Relaxed surfaces of RePt2 (P-3m1)

Miller indices refer to the conventional cell with roughly a = 2.8 Å, c = 6.9 Å. A slab's termination, or an adsorbate's site, needn't be the most stable one. Unless it was free, the lattice is the bulk crystal's, which may come from another functional.

A (0001) slab (4 Pt and 2 Re atoms), relaxed in r2SCAN+rVV10:
6
Lattice="2.7584 0 0 -1.3792 2.3889 0 0 0 25.6553" pbc="T T F"
Pt 1.379 0.796 7.263
Re 0 0 9.475
Pt 0 1.593 11.635
Pt 1.379 0.796 14.02
Re 0 0 16.181
Pt 0 1.593 18.392

A (01-11) slab (14 Pt and 7 Re atoms), relaxed in r2SCAN+rVV10:
21
Lattice="2.7584 0 0 -1.3792 7.1654 0 0 0 28.0745" pbc="T T F"
Pt 1.379 2.274 7.224
Pt 0 4.83 7.236
Re 1.379 7.148 7.428
Re 1.379 0.841 9.474
Pt 1.379 5.608 9.518
Pt 0 3.142 9.558
Pt 0 6.449 11.75
Re 0 1.61 11.796
Pt 1.379 3.94 11.813
Pt 0 0.053 14.002
Re 1.379 2.389 14.037
Pt 0 4.725 14.072
Pt 1.379 0.838 16.262
Re 0 3.169 16.279
Pt 1.379 5.495 16.325
Pt 0 1.637 18.516
Re 1.379 3.937 18.601
Pt 0 6.336 18.556
Re 0 4.796 20.647
Pt 1.379 7.114 20.839
Pt 1.379 2.504 20.85

A (20-21) slab (40 Pt and 20 Re atoms), relaxed in r2SCAN+rVV10:
60
Lattice="2.7584 0 0 0 27.4409 0 0 0 27.4365" pbc="T T F"
Pt 0.001 4.512 7.37
Pt 1.38 25.653 7.815
Pt 1.38 19.186 8.019
Pt 0.001 10.939 8.56
Pt 1.38 23.197 8.629
Re 1.38 6.27 8.662
Re 0.001 21.095 9.083
Pt 0.001 8.352 9.422
Pt 0.001 17.382 9.563
Pt 1.38 3.798 9.655
Re 0.001 26.727 9.699
Re 1.38 12.786 9.818
Pt 1.38 1.293 10.549
Pt 0.001 14.889 10.539
Re 1.38 19.452 10.673
Re 0.001 5.866 10.814
Pt 0.001 24.182 10.754
Pt 1.38 10.398 10.892
Pt 0.001 21.574 11.689
Re 1.38 26.179 11.829
Pt 1.38 7.868 11.939
Pt 1.38 17.027 11.9
Pt 0.001 3.409 11.988
Re 0.001 12.498 12
Pt 0.001 0.799 13.041
Re 0.001 19.148 12.968
Pt 1.38 14.497 13.113
Pt 1.38 23.75 13.092
Re 1.38 5.435 13.165
Pt 0.001 10.058 13.271
Pt 1.38 21.156 14.106
Re 0.001 25.778 14.212
Pt 1.38 2.974 14.336
Pt 0.001 7.463 14.286
Pt 0.001 16.717 14.264
Re 1.38 12.065 14.41
Pt 1.38 0.364 15.39
Re 1.38 18.716 15.378
Pt 0.001 23.346 15.439
Re 0.001 5.035 15.549
Pt 0.001 14.186 15.478
Pt 1.38 9.639 15.689
Pt 0.001 20.816 16.485
Pt 1.38 7.031 16.623
Re 1.38 25.347 16.564
Re 0.001 11.762 16.704
Pt 0.001 2.48 16.828
Pt 1.38 16.325 16.838
Re 0.001 18.428 17.559
Re 1.38 4.486 17.678
Pt 0.001 27.415 17.723
Pt 1.38 13.832 17.815
Pt 1.38 22.861 17.955
Re 1.38 10.119 18.294
Pt 0.001 8.016 18.748
Re 0.001 24.943 18.716
Pt 1.38 20.274 18.818
Pt 0.001 12.028 19.359
Pt 0.001 5.561 19.562
Pt 1.38 26.702 20.007

A (02-23) slab (20 Pt and 10 Re atoms), relaxed in r2SCAN+rVV10:
30
Lattice="2.7584 0 0 -1.3792 15.2939 0 0 0 24.6621" pbc="T T F"
Pt 1.379 2.084 7.225
Re 1.379 15.208 7.759
Pt 0 12.928 7.925
Pt 1.379 10.448 8.274
Re 0 8.228 8.803
Pt 1.379 5.938 8.896
Pt 0 3.487 9.266
Re 1.379 1.14 9.655
Pt 1.379 14.059 10.068
Pt 0 11.611 10.465
Re 1.379 9.324 10.711
Pt 0 6.995 11.098
Pt 1.379 4.534 11.45
Re 0 2.245 11.741
Pt 0 15.244 12.119
Pt 1.379 12.734 12.543
Re 0 10.439 12.921
Pt 1.379 8.15 13.213
Pt 0 5.689 13.564
Re 1.379 3.36 13.951
Pt 0 1.074 14.197
Pt 0 13.919 14.594
Re 1.379 11.544 15.007
Pt 0 9.197 15.396
Pt 1.379 6.746 15.766
Re 0 4.456 15.859
Pt 1.379 2.236 16.388
Pt 1.379 15.05 16.737
Re 0 12.771 16.903
Pt 1.379 10.6 17.437

A (13-42) slab (32 Pt and 16 Re atoms), relaxed in r2SCAN+rVV10:
48
Lattice="8.2742 0 0 2.7567 8.2748 0 0 0 24.2963" pbc="T T F"
Pt 1.265 2.353 7.325
Pt 4.218 2.384 7.306
Re 6.922 2.396 7.534
Pt 2.834 4.627 7.911
Pt 8.207 4.637 7.894
Re 5.496 4.521 8.076
Pt 6.774 6.824 8.468
Pt 9.766 6.863 8.481
Re 4.12 6.834 8.751
Pt 2.709 0.802 9.037
Pt 5.559 0.789 8.984
Re 8.311 0.909 9.181
Re 6.932 3.233 9.843
Pt 1.36 3.158 9.91
Pt 4.193 3.193 9.908
Re 5.585 5.518 10.473
Pt 2.791 5.515 10.559
Pt 8.245 5.491 10.585
Pt 6.86 7.778 11.147
Pt 9.685 7.843 11.084
Re 4.166 7.782 11.17
Re 8.289 1.769 11.743
Pt 2.708 1.783 11.802
Pt 5.601 1.882 11.784
Pt 9.568 4.095 12.513
Pt 4.187 4.194 12.495
Re 6.88 4.207 12.553
Pt 2.791 6.474 13.149
Re 5.486 6.47 13.126
Pt 8.24 6.408 13.212
Pt 4.104 0.461 13.737
Pt 6.924 0.485 13.711
Re 1.31 0.459 13.823
Pt 2.701 2.784 14.388
Pt 5.534 2.818 14.386
Re 8.237 2.744 14.454
Re 6.858 5.068 15.115
Pt 4.186 5.175 15.26
Pt 9.61 5.188 15.312
Re 5.531 7.417 15.546
Pt 2.877 7.428 15.829
Pt 8.16 7.389 15.815
Re 1.399 1.456 16.22
Pt 4.061 1.35 16.385
Pt 6.962 1.34 16.402
Re 8.247 3.58 16.762
Pt 2.676 3.593 16.99
Pt 5.63 3.623 16.971

A (02-21) slab (20 Pt and 10 Re atoms), relaxed in r2SCAN+rVV10:
30
Lattice="2.7584 0 0 -1.3792 13.7204 0 0 0 25.9114" pbc="T T F"
Pt 0 4.902 7.333
Re 1.379 7.075 7.888
Pt 0 9.352 8.033
Pt 1.379 11.846 8.38
Re 1.379 0.386 8.947
Pt 0 2.634 8.974
Pt 1.379 5.15 9.678
Re 0 7.542 10.041
Pt 1.379 9.798 10.465
Pt 0 12.225 10.748
Re 0 0.857 11.108
Pt 1.379 3.116 11.518
Pt 0 5.617 12.011
Re 1.379 7.908 12.414
Pt 0 10.19 12.821
Pt 1.379 12.679 13.091
Re 1.379 1.24 13.497
Pt 0 3.531 13.9
Pt 1.379 6.032 14.393
Re 0 8.291 14.803
Pt 1.379 10.643 15.163
Pt 0 13.07 15.446
Re 0 1.606 15.87
Pt 1.379 3.998 16.234
Pt 0 6.514 16.937
Re 1.379 8.762 16.965
Pt 0 11.023 17.531
Pt 1.379 13.516 17.878
Re 1.379 2.073 18.023
Pt 0 4.246 18.578

A (12-32) slab (24 Pt and 12 Re atoms), relaxed in r2SCAN+rVV10:
36
Lattice="7.2969 0 0 -2.0855 6.9938 0 0 0 24.6646" pbc="T T F"
Pt 0.328 6.229 7.323
Re 0.034 0.092 7.81
Pt 4.749 0.846 7.855
Pt 2.002 1.765 8.064
Re -0.573 2.536 8.552
Pt 4.237 3.382 8.582
Pt 1.48 4.243 8.901
Re -1.052 5.103 9.263
Pt 3.644 5.866 9.38
Pt 1.008 6.776 9.893
Re 0.55 0.701 10.124
Pt 5.259 1.522 10.467
Pt 2.563 2.38 10.764
Re 0.024 3.248 10.95
Pt 4.722 4.134 11.252
Pt 2.019 4.917 11.627
Re -0.544 5.799 11.842
Pt 4.247 6.693 12.159
Pt 3.572 0.534 12.506
Re 1.066 1.428 12.822
Pt 5.799 2.31 13.037
Pt 3.097 3.094 13.413
Re 0.497 3.979 13.715
Pt 5.255 4.847 13.9
Pt 2.559 5.705 14.198
Re -0.029 6.526 14.541
Pt 6.81 0.451 14.771
Pt 4.174 1.361 15.284
Re 1.573 2.125 15.402
Pt 6.339 2.984 15.764
Pt 3.581 3.845 16.082
Re 1.095 4.691 16.112
Pt -1.48 5.462 16.6
Pt 3.07 6.381 16.81
Re 2.573 0.141 16.854
Pt 0.194 0.998 17.341

A (13-42) slab (64 Pt and 32 Re atoms), relaxed in r2SCAN+rVV10:
96
Lattice="8.2742 0 0 -2.7609 16.5496 0 0 0 24.9464" pbc="T T F"
Pt 4.236 2.409 7.339
Pt 1.251 2.379 7.351
Re 6.926 2.42 7.579
Pt 2.802 4.634 7.937
Pt -0.078 4.652 7.931
Pt 2.664 12.929 7.938
Pt 5.637 12.973 7.934
Re 5.468 4.565 8.12
Re 0.042 12.93 8.156
Pt 1.276 15.177 8.451
Pt 4.225 15.177 8.468
Pt 1.456 6.892 8.566
Pt 6.796 6.86 8.55
Re -1.426 15.155 8.716
Re 4.125 6.792 8.76
Pt 5.558 0.827 9.036
Pt 2.708 0.84 9.063
Pt 0.096 9.131 9.112
Pt 5.395 9.089 9.129
Re 0.033 0.903 9.208
Re 2.729 9.123 9.377
Pt -1.347 11.347 9.608
Pt 4.093 11.364 9.66
Re 1.41 11.461 9.767
Pt 1.35 3.166 9.944
Re 6.923 3.246 9.874
Pt 4.2 3.2 9.955
Re 0.046 13.804 10.436
Re 5.562 5.533 10.521
Pt 2.742 13.743 10.505
Pt 5.566 13.783 10.528
Pt -0.041 5.476 10.64
Pt 2.794 5.503 10.59
Re -1.341 16.067 11.141
Pt 4.161 16.123 11.117
Pt 1.411 7.802 11.178
Re 4.197 7.803 11.163
Pt 6.864 7.773 11.212
Pt 1.342 16.059 11.171
Pt 0.029 10.152 11.697
Re 0.03 1.757 11.792
Pt 2.726 1.77 11.833
Pt 5.611 1.876 11.833
Re 2.779 10.096 11.759
Pt 5.469 10.085 11.769
Re 1.391 12.365 12.347
Pt 4.077 12.36 12.408
Pt -1.299 12.467 12.395
Pt 4.195 4.19 12.539
Pt 1.297 4.083 12.552
Re 6.881 4.185 12.6
Pt 2.661 14.674 13.113
Pt 5.546 14.78 13.113
Pt -0.031 6.399 13.249
Pt 2.803 6.465 13.178
Re 5.493 6.454 13.187
Re -0.032 14.793 13.154
Pt 1.408 8.777 13.735
Pt 4.111 0.427 13.83
Re 1.339 0.483 13.805
Pt 6.93 0.491 13.775
Pt -1.413 8.748 13.769
Re 4.076 8.747 13.784
Pt 0.038 11.074 14.306
Pt 2.706 2.767 14.418
Pt 5.53 2.807 14.442
Re 2.71 11.017 14.425
Pt 5.478 11.047 14.356
Re -0.048 2.746 14.511
Pt -1.353 13.384 15.002
Pt 4.073 13.351 14.991
Re 1.349 13.304 15.073
Re 6.862 5.089 15.179
Pt 1.345 5.203 15.338
Pt 4.179 5.186 15.287
Re 5.543 7.427 15.569
Re -0.035 15.647 15.739
Pt -0.098 7.419 15.835
Pt 2.877 7.461 15.817
Pt 2.714 15.723 15.91
Pt 5.564 15.71 15.883
Re 1.424 1.395 16.231
Re 4.147 9.758 16.187
Pt -1.458 9.658 16.381
Pt 1.476 9.69 16.396
Pt 4.047 1.373 16.479
Pt 6.996 1.373 16.495
Re -0.044 3.62 16.791
Re 2.804 11.985 16.826
Pt 2.635 3.578 17.013
Pt 5.608 3.621 17.009
Pt 0.076 11.898 17.015
Pt 5.471 11.917 17.01
Re 1.346 14.13 17.368
Pt 4.036 14.141 17.607
Pt -1.254 14.171 17.595

A (01-12) slab (16 Pt and 8 Re atoms), relaxed in r2SCAN+rVV10:
24
Lattice="2.7584 0 0 0 8.2742 0 0 0 29.4014" pbc="T T F"
Pt 1.379 2.079 7.281
Re 0 8.266 8.05
Pt 1.379 6.029 8.436
Pt 0 3.672 9.14
Re 1.379 1.392 9.819
Pt 0 7.376 10.477
Pt 1.379 5.004 11.148
Re 0 2.769 11.764
Pt 1.379 0.519 12.398
Pt 0 6.385 13.117
Re 1.379 4.154 13.718
Pt 0 1.894 14.324
Pt 1.379 7.762 15.077
Re 0 5.502 15.683
Pt 1.379 3.271 16.284
Pt 0 0.863 17.004
Re 1.379 6.887 17.637
Pt 0 4.652 18.253
Pt 1.379 2.28 18.925
Re 0 8.263 19.582
Pt 1.379 5.983 20.262
Pt 0 3.626 20.965
Re 1.379 1.389 21.351
Pt 0 7.577 22.121

A (12-31) slab (48 Pt and 24 Re atoms), relaxed in r2SCAN+rVV10:
72
Lattice="8.2742 0 0 -0.0021 12.023 0 0 0 25.2758" pbc="T T F"
Pt 4.053 9.691 7.305
Pt 7.043 9.725 7.307
Re 1.371 9.69 7.525
Pt 1.212 1.555 8.166
Pt 4.272 1.616 8.186
Pt 0.068 7.546 8.185
Pt 5.442 7.555 8.169
Re 2.772 7.684 8.323
Re 6.889 1.533 8.463
Pt 2.722 11.447 8.814
Pt 5.549 11.398 8.815
Pt 1.508 5.444 8.962
Pt 6.788 5.406 8.963
Re 0.006 11.353 9.022
Re 4.165 5.461 9.228
Pt 8.24 3.288 9.748
Pt 2.794 3.253 9.754
Re 5.462 3.214 9.897
Re 1.345 9.167 9.97
Pt 4.075 9.191 10.018
Pt 6.902 9.231 9.992
Pt 1.348 0.912 10.796
Re 6.88 0.943 10.818
Pt 4.158 0.987 10.82
Re 2.708 6.951 10.825
Pt 0.034 7.005 10.932
Pt 5.477 6.961 10.903
Re 4.109 4.739 11.733
Pt 6.866 4.71 11.665
Pt 1.425 4.78 11.723
Re 8.239 10.818 11.664
Pt 2.674 10.72 11.752
Pt 5.555 10.81 11.753
Re 5.528 2.54 12.527
Pt 8.216 2.468 12.575
Pt 2.819 2.562 12.59
Re 1.364 8.534 12.749
Pt 4.073 8.511 12.686
Pt 6.951 8.605 12.701
Pt 1.338 0.264 13.523
Pt 4.219 0.353 13.524
Re 2.783 6.335 13.542
Re 6.928 0.256 13.611
Pt 5.468 6.293 13.552
Pt 0.027 6.364 13.61
Pt 6.859 4.068 14.343
Pt 1.415 4.112 14.373
Re 4.185 4.122 14.451
Re 0.012 10.131 14.458
Pt 2.734 10.087 14.455
Pt 5.544 10.162 14.479
Pt 8.265 1.842 15.283
Pt 2.817 1.882 15.258
Re 5.548 1.907 15.305
Re 1.431 7.86 15.379
Pt 4.099 7.82 15.522
Pt 6.927 7.786 15.528
Re 2.728 5.613 16.048
Pt 5.385 5.63 16.314
Pt 0.104 5.667 16.313
Re 6.885 11.744 16.253
Pt 4.169 11.649 16.461
Pt 1.341 11.698 16.461
Re 0.004 9.541 16.813
Re 4.12 3.389 16.952
Pt 1.45 3.519 17.106
Pt 6.824 3.527 17.091
Pt 2.621 9.457 17.09
Pt 5.681 9.518 17.109
Re 5.522 1.383 17.751
Pt 8.124 1.349 17.969
Pt 2.84 1.383 17.971

A (11-21) slab (20 Pt and 10 Re atoms), relaxed in r2SCAN+rVV10:
30
Lattice="4.7777 0 0 2.3889 6.8948 0 0 0 27.5582" pbc="T T F"
Pt 5.675 4.299 7.325
Re 2.431 6.29 7.976
Pt 1.506 1.593 8.106
Pt 3.228 3.891 8.525
Re 4.783 6.095 9.032
Pt 3.932 1.37 9.34
Pt 5.552 3.618 9.957
Re 2.397 5.758 10.424
Pt 1.594 1.052 10.824
Pt 3.168 3.363 11.329
Re 4.776 5.528 11.7
Pt 3.982 0.756 12.177
Pt 5.573 3.093 12.658
Re 2.388 5.227 13.168
Pt 1.587 0.496 13.525
Pt 3.191 2.812 14.033
Re 4.778 4.976 14.39
Pt 3.983 0.216 14.901
Pt 5.573 2.552 15.382
Re 2.39 4.675 15.859
Pt 3.999 6.84 16.229
Pt 3.184 2.256 16.734
Re 4.77 4.445 17.134
Pt 6.392 6.585 17.601
Pt 0.846 1.938 18.218
Re 2.384 4.108 18.526
Pt 3.939 6.312 19.033
Pt 3.271 1.715 19.452
Re 4.736 3.913 19.582
Pt 6.269 5.904 20.233

A (11-24) slab (20 Pt and 10 Re atoms), relaxed in r2SCAN+rVV10:
30
Lattice="4.7777 0 0 0 8.7219 0 0 0 24.7681" pbc="T T F"
Pt 0.835 2.847 7.344
Re 4.695 5.191 7.83
Pt 4.005 7.761 8.003
Pt 3.222 1.82 8.25
Re 2.466 4.414 8.647
Pt 1.619 6.934 8.848
Pt 0.789 0.883 9.336
Re 0.002 3.422 9.749
Pt 3.98 6.091 10.129
Pt 3.159 0.067 10.447
Re 2.389 2.66 10.671
Pt 1.573 5.199 11.109
Pt 0.787 7.913 11.565
Re 0.004 1.704 11.895
Pt 3.976 4.277 12.18
Pt 3.19 7.058 12.588
Re 2.385 0.91 12.873
Pt 1.602 3.422 13.203
Pt 0.816 6.136 13.659
Re 0 8.675 14.097
Pt 4.008 2.546 14.321
Pt 3.186 5.244 14.639
Re 2.387 7.913 15.019
Pt 1.599 1.73 15.432
Pt 0.77 4.401 15.92
Re 4.701 6.921 16.121
Pt 3.944 0.794 16.518
Pt 3.161 3.574 16.765
Re 2.472 6.144 16.938
Pt 1.554 8.488 17.424

A (11-20) slab (20 Pt and 10 Re atoms), relaxed in r2SCAN+rVV10:
30
Lattice="4.7777 0 0 0 6.7554 0 0 0 26.9329" pbc="T T F"
Pt 1.521 2.099 7.284
Pt 3.257 4.657 7.284
Re 0 0 7.565
Pt 3.93 2.255 8.454
Pt 0.848 4.5 8.454
Re 2.389 0 8.62
Pt 1.608 2.203 10.018
Pt 3.17 4.553 10.018
Re 0 0 10.054
Re 2.389 0 11.356
Pt 3.99 2.181 11.391
Pt 0.788 4.574 11.391
Re 0 0 12.85
Pt 1.584 2.194 12.762
Pt 3.193 4.562 12.762
Re 2.389 0 14.083
Pt 3.973 2.194 14.171
Pt 0.804 4.562 14.171
Pt 1.601 2.181 15.542
Pt 3.177 4.574 15.542
Re 0 0 15.577
Re 2.389 0 16.878
Pt 3.997 2.203 16.914
Pt 0.781 4.553 16.914
Re 0 0 18.313
Pt 1.541 2.255 18.479
Pt 3.237 4.5 18.479
Re 2.389 0 19.368
Pt 3.91 2.099 19.649
Pt 0.868 4.657 19.649

A (12-33) slab (52 Pt and 26 Re atoms), relaxed in r2SCAN+rVV10:
78
Lattice="7.2981 0 0 -1.0426 14.5565 0 0 0 25.4146" pbc="T T F"
Pt 0.652 4.879 7.645
Pt 0.166 12.16 7.624
Re -0.98 14.474 7.618
Pt 1.588 2.135 7.893
Pt 1.169 9.549 7.924
Pt 3.19 4.546 8.293
Re 2.083 6.957 8.303
Pt 2.69 11.812 8.325
Re 1.638 14.255 8.299
Pt 4.157 1.86 8.54
Pt 3.691 9.088 8.598
Re 4.196 13.956 8.933
Pt 5.72 4.205 9.116
Re 4.661 6.646 9.074
Pt 5.224 11.421 9.125
Pt 6.253 8.742 9.244
Pt 6.699 1.65 9.353
Re 0.014 6.289 9.73
Re -0.5 13.504 9.793
Pt 0.991 3.793 10.104
Pt 0.495 11.039 10.14
Pt 1.515 8.461 10.343
Pt 2.059 1.146 10.407
Re 2.598 5.926 10.563
Re 2.092 13.214 10.588
Pt 3.644 3.459 10.866
Pt 3.137 10.756 10.915
Pt 4.706 0.833 11.126
Pt 4.171 8.142 11.139
Re 4.706 12.897 11.343
Re 5.178 5.619 11.381
Pt 6.203 3.156 11.774
Pt 5.707 10.415 11.779
Pt 6.738 7.766 11.947
Pt -0.014 0.465 11.997
Re 0.486 5.31 12.241
Re 0.015 12.535 12.325
Pt 1.535 2.821 12.564
Pt 1.06 10.058 12.607
Pt 2.068 7.409 12.808
Pt 2.635 0.089 12.851
Re 3.112 4.931 13.09
Re 2.642 12.156 13.174
Pt 4.184 2.445 13.418
Pt 3.688 9.701 13.467
Pt 4.719 7.051 13.635
Pt 4.223 14.31 13.641
Re 5.248 11.847 14.033
Re 5.72 4.569 14.071
Pt 6.763 2.077 14.288
Pt 6.255 9.325 14.276
Pt -0.009 6.711 14.499
Pt -0.516 14.007 14.549
Re 1.036 4.252 14.827
Re 0.53 11.54 14.852
Pt 2.111 1.764 15.008
Pt 1.613 9.006 15.072
Pt 2.633 6.427 15.275
Pt 2.137 13.673 15.311
Re 3.628 3.962 15.622
Re 3.113 11.177 15.685
Pt 4.769 1.26 16.062
Pt 4.173 8.724 16.171
Pt 5.202 6.046 16.29
Re 5.765 10.82 16.34
Pt 4.706 13.261 16.298
Re 6.23 3.511 16.481
Pt -0.563 8.379 16.817
Pt 0.013 1.05 16.875
Re 1.49 3.212 17.115
Pt 0.437 5.655 17.09
Re 1.045 10.509 17.112
Pt -0.063 12.921 17.121
Pt 2.582 0.775 17.521
Pt 1.958 7.918 17.49
Re 4.108 2.993 17.796
Pt 2.961 5.306 17.79
Pt 2.476 12.587 17.77

A (13-41) slab (32 Pt and 16 Re atoms), relaxed in r2SCAN+rVV10:
48
Lattice="7.2969 0 0 -3.6472 9.2518 0 0 0 24.8625" pbc="T T F"
Pt 0.697 7.097 7.311
Pt 3.627 2.785 7.761
Re 2.156 4.95 7.759
Pt 5.299 0.34 7.949
Pt 4.67 5.221 8.324
Re 3.077 7.358 8.304
Pt -0.992 2.764 8.515
Pt -1.657 7.667 8.771
Re 0.449 0.585 8.976
Pt -0.034 5.229 9.07
Re 1.563 3.039 9.429
Pt 3.011 0.793 9.504
Pt 1.04 7.768 9.927
Re 2.647 5.523 10.109
Pt 4.112 3.271 10.374
Pt 5.75 1.009 10.603
Re 3.68 7.971 10.747
Pt -2.122 5.77 11.042
Pt -0.479 3.478 11.176
Re 1.032 1.191 11.456
Pt -1.102 8.234 11.604
Pt 0.603 5.925 11.853
Re 2.052 3.648 12.024
Pt 3.567 1.449 12.305
Pt 1.647 8.419 12.558
Re 3.162 6.22 12.839
Pt 4.611 3.943 13.01
Pt 6.316 1.635 13.259
Re -3.115 8.677 13.406
Pt -1.604 6.39 13.686
Pt 0.039 4.098 13.82
Re 1.534 1.898 14.115
Pt -0.537 8.859 14.26
Pt 1.102 6.597 14.488
Re 2.567 4.345 14.753
Pt 4.173 2.1 14.936
Re 3.651 6.829 15.433
Pt 2.203 9.076 15.359
Pt 5.248 4.639 15.793
Re 1.115 0.032 15.887
Pt -0.426 2.202 16.091
Pt -1.091 7.104 16.348
Pt 0.543 4.647 16.539
Re 2.137 2.51 16.559
Pt 3.562 0.276 16.913
Re 3.058 4.918 17.103
Pt 1.586 7.083 17.101
Pt 4.517 2.771 17.552
